Relaxed structures: P6/mmm HfB2(10-11) on F-43m CuCl(110)

6 cells of HfB2(10-11) on 4 of CuCl(110), with [11-2-3] along [1-1-1]; the film is strained by −1.3% and −1.8% in the plane and +0.4% along its normal. The learned potential PET-MAD placed the film on the substrate, for up to three pairs of terminations. DFT then relaxed up to 6 Å on each side of the interface, with the rest of the substrate held and the rest of the film rigid, and the same atoms of each slab alone.

The interface (72 B, 48 Cl, 48 Cu and 36 Hf atoms), relaxed in r2SCAN+rVV10:
204
Lattice="7.5365 5.3291 0 -7.5365 5.3291 0 0 0 48" pbc="T T F"
Cl -3.757 3.621 6.894
Cl 0.012 3.621 6.894
Cl 3.78 3.621 6.894
Cl 0.012 8.95 6.894
Cu -1.87 2.866 7.96
Cu 1.899 2.866 7.96
Cu -1.87 8.195 7.96
Cu 1.899 8.195 7.96
Cu -3.753 4.483 8.931
Cu 0.015 4.483 8.931
Cu 3.783 4.483 8.931
Cu 0.015 9.812 8.931
Cl -5.646 6.169 9.034
Cl -1.877 6.169 9.034
Cl 1.891 6.169 9.034
Cl 5.659 6.169 9.034
Cu -1.888 2.542 10.501
Cu 1.88 2.542 10.501
Cu -1.888 7.871 10.501
Cu 1.88 7.871 10.501
Cl -3.769 3.783 11.067
Cl -0.001 3.783 11.067
Cl 3.767 3.783 11.067
Cl -0.001 9.112 11.067
Cu 0 0 12.755
Cl -1.884 1.332 12.755
Cl 1.884 1.332 12.755
Cu -3.768 5.329 12.755
Cu 0 5.329 12.755
Cu 3.768 5.329 12.755
Cl -1.884 6.661 12.755
Cl 1.884 6.661 12.755
Cu -1.884 2.665 14.639
Cu 1.884 2.665 14.639
Cl -3.768 3.997 14.639
Cl 0 3.997 14.639
Cl 3.768 3.997 14.639
Cu -1.884 7.994 14.639
Cu 1.884 7.994 14.639
Cl 0 9.326 14.639
Cu 0 0 16.523
Cl -1.884 1.332 16.523
Cl 1.884 1.332 16.523
Cu -3.768 5.329 16.523
Cu 0 5.329 16.523
Cu 3.768 5.329 16.523
Cl -1.884 6.661 16.523
Cl 1.884 6.661 16.523
Cu -1.884 2.665 18.407
Cu 1.884 2.665 18.407
Cl -3.768 3.997 18.407
Cl 0 3.997 18.407
Cl 3.768 3.997 18.407
Cu -1.884 7.994 18.407
Cu 1.884 7.994 18.407
Cl 0 9.326 18.407
Cu 0 0 20.291
Cl -1.884 1.332 20.291
Cl 1.884 1.332 20.291
Cu -3.768 5.329 20.291
Cu 0 5.329 20.291
Cu 3.768 5.329 20.291
Cl -1.884 6.661 20.291
Cl 1.884 6.661 20.291
Cu -1.884 2.665 22.175
Cu 1.884 2.665 22.175
Cl -3.768 3.997 22.175
Cl 0 3.997 22.175
Cl 3.768 3.997 22.175
Cu -1.884 7.994 22.175
Cu 1.884 7.994 22.175
Cl 0 9.326 22.175
Cl -1.804 6.337 23.827
Cl -5.764 6.428 23.885
Cl -1.961 1.447 24.074
Cl 2.138 6.604 24.057
Cu 0.373 5.23 24.178
Cu 7.13 5.173 24.212
Cu 4.38 4.889 24.305
Cu -3.763 4.989 24.254
Cu -1.657 8.284 24.975
Cu 1.639 3.002 25.122
Cu 2.447 8.444 25.334
Cu -2.597 3.092 25.59
Cl 3.778 3.367 25.809
Cl 0.257 9.092 25.791
Cl -0.281 3.876 25.882
Cl -3.914 4.701 26.521
Cl -2.257 1.774 27.508
Cl -1.148 6.905 27.535
Cl 0.85 0.949 27.624
Cl 2.105 5.427 27.574
Cu -0.157 4.735 28.067
Cu 4.207 5.291 28.517
Cu -1.034 8.987 28.542
Cu -4.679 6.382 28.582
B -0.639 4.122 29.936
B 1.93 2.423 30.028
B 5.655 4.983 29.964
B -3.19 5.924 29.992
B 0.641 8.604 29.983
Hf 0.47 0.331 30.101
Hf -2.092 2.119 30.107
Hf 1.71 4.781 30.114
Hf -0.836 6.538 30.127
B 3.153 6.858 30.051
Hf 4.206 2.999 30.26
Hf -4.593 3.868 30.253
B 0.304 2.776 30.547
B -2.25 4.541 30.513
B 4.046 5.473 30.634
B 1.546 7.226 30.556
B -0.943 8.972 30.639
B -4.738 6.334 30.677
B -0.367 1.847 31.98
B -2.878 3.618 32.001
B 3.39 4.518 32.017
B -5.411 5.392 32.028
B 0.881 6.287 31.991
B -1.624 8.046 32.02
Hf 1.973 2.512 32.412
Hf -0.527 4.285 32.352
Hf 5.752 5.172 32.359
Hf -3.048 6.054 32.394
Hf 3.233 6.956 32.424
Hf 0.726 8.719 32.401
B 0.558 0.506 32.717
B -1.939 2.283 32.701
B 4.335 3.17 32.723
B -4.458 4.055 32.724
B 1.816 4.95 32.715
B -0.691 6.711 32.715
B 1.178 4.049 34.17
B -1.325 5.82 34.173
B 4.961 6.711 34.169
B -3.84 7.599 34.175
B 2.441 8.489 34.181
B -0.076 10.267 34.173
Hf -0.235 2.042 34.52
Hf -2.743 3.815 34.527
Hf 3.533 4.706 34.528
Hf -5.261 5.592 34.532
Hf 1.018 6.476 34.529
Hf -1.488 8.255 34.523
B 2.122 2.707 34.888
B -0.391 4.483 34.888
B 5.89 5.372 34.888
B -2.903 6.26 34.888
B 3.378 7.148 34.888
B 0.865 8.924 34.888
B 1.486 1.808 36.321
B -1.026 3.584 36.321
B 5.254 4.472 36.321
B -3.539 5.36 36.321
B 2.742 6.249 36.321
B 0.23 8.025 36.321
Hf 1.331 4.253 36.669
Hf -1.181 6.029 36.669
Hf 5.1 6.917 36.669
Hf -3.693 7.806 36.669
Hf 2.587 8.694 36.669
Hf 0.075 10.47 36.669
B -0.084 2.252 37.021
B -2.596 4.028 37.021
B 3.684 4.916 37.021
B -5.108 5.804 37.021
B 1.172 6.693 37.021
B -1.34 8.469 37.021
B -0.72 1.355 38.476
B -3.232 3.131 38.476
B 3.049 4.019 38.476
B -5.744 4.907 38.476
B 0.536 5.796 38.476
B -1.976 7.572 38.476
Hf 1.628 2.01 38.781
Hf -0.884 3.786 38.781
Hf 5.396 4.674 38.781
Hf -3.396 5.563 38.781
Hf 2.884 6.451 38.781
Hf 0.372 8.227 38.781
B -2.304 1.778 39.16
B -4.816 3.554 39.16
B 1.465 4.443 39.16
B -7.328 5.331 39.16
B -1.047 6.219 39.16
B -3.56 7.995 39.16
B 0.812 3.519 40.697
B -1.7 5.295 40.697
B 4.581 6.184 40.697
B -4.212 7.072 40.697
B 2.068 7.96 40.697
B -0.444 9.736 40.697
Hf -0.598 1.521 40.925
Hf -3.11 3.298 40.925
Hf 3.17 4.186 40.925
Hf -5.622 5.074 40.925
Hf 0.658 5.962 40.925
Hf -1.854 7.739 40.925
B 1.712 2.127 41.19
B -0.8 3.903 41.19
B 5.481 4.791 41.19
B -3.312 5.68 41.19
B 2.968 6.568 41.19
B 0.456 8.344 41.19

The strained slab of P6/mmm HfB2(10-11) alone (72 B and 36 Hf atoms), relaxed in r2SCAN+rVV10:
108
Lattice="7.5365 5.3291 0 -7.5365 5.3291 0 0 0 25.6" pbc="T T F"
B 1.931 2.413 7.186
B -0.581 4.189 7.186
B 5.699 5.077 7.186
B -3.094 5.966 7.186
B 3.187 6.854 7.186
B 0.675 8.63 7.186
Hf 0.459 0.329 7.43
Hf -2.054 2.105 7.43
Hf 4.227 2.994 7.43
Hf -4.566 3.882 7.43
Hf 1.715 4.77 7.43
Hf -0.798 6.546 7.43
B 0.315 2.784 7.7
B -2.197 4.561 7.7
B 4.083 5.449 7.7
B -4.709 6.337 7.7
B 1.571 7.225 7.7
B -0.941 9.002 7.7
B -0.345 1.855 9.2
B -2.857 3.632 9.2
B 3.423 4.52 9.2
B -5.37 5.408 9.2
B 0.911 6.296 9.2
B -1.601 8.072 9.2
Hf 2.005 2.515 9.601
Hf -0.507 4.291 9.601
Hf 5.773 5.179 9.601
Hf -3.019 6.068 9.601
Hf 3.261 6.956 9.601
Hf 0.749 8.732 9.601
B 0.587 0.508 9.911
B -1.925 2.284 9.911
B 4.356 3.172 9.911
B -4.437 4.061 9.911
B 1.843 4.949 9.911
B -0.669 6.725 9.911
B 1.208 4.051 11.377
B -1.305 5.828 11.377
B 4.976 6.716 11.377
B -3.817 7.604 11.377
B 2.464 8.492 11.377
B -0.048 10.269 11.377
Hf -0.211 2.042 11.72
Hf -2.723 3.819 11.72
Hf 3.557 4.707 11.72
Hf -5.236 5.595 11.72
Hf 1.045 6.483 11.72
Hf -1.467 8.26 11.72
B 2.144 2.709 12.086
B -0.368 4.486 12.086
B 5.912 5.374 12.086
B -2.88 6.262 12.086
B 3.4 7.15 12.086
B 0.888 8.927 12.086
B 1.508 1.81 13.519
B -1.004 3.586 13.519
B 5.277 4.474 13.519
B -3.516 5.363 13.519
B 2.764 6.251 13.519
B 0.252 8.027 13.519
Hf 1.354 4.255 13.868
Hf -1.158 6.031 13.868
Hf 5.122 6.92 13.868
Hf -3.67 7.808 13.868
Hf 2.61 8.696 13.868
Hf 0.098 10.472 13.868
B -0.061 2.254 14.22
B -2.574 4.03 14.22
B 3.707 4.918 14.22
B -5.086 5.807 14.22
B 1.195 6.695 14.22
B -1.318 8.471 14.22
B -0.697 1.357 15.675
B -3.209 3.133 15.675
B 3.071 4.022 15.675
B -5.721 4.91 15.675
B 0.559 5.798 15.675
B -1.953 7.574 15.675
Hf 1.651 2.012 15.979
Hf -0.861 3.788 15.979
Hf 5.419 4.677 15.979
Hf -3.374 5.565 15.979
Hf 2.907 6.453 15.979
Hf 0.395 8.229 15.979
B -2.281 1.78 16.359
B -4.793 3.557 16.359
B 1.487 4.445 16.359
B -7.305 5.333 16.359
B -1.025 6.221 16.359
B -3.537 7.998 16.359
B 0.835 3.522 17.896
B -1.677 5.298 17.896
B 4.603 6.186 17.896
B -4.189 7.074 17.896
B 2.091 7.962 17.896
B -0.421 9.739 17.896
Hf -0.575 1.524 18.124
Hf -3.087 3.3 18.124
Hf 3.193 4.188 18.124
Hf -5.6 5.076 18.124
Hf 0.681 5.964 18.124
Hf -1.831 7.741 18.124
B 1.735 2.129 18.389
B -0.777 3.906 18.389
B 5.503 4.794 18.389
B -3.289 5.682 18.389
B 2.991 6.57 18.389
B 0.479 8.347 18.389
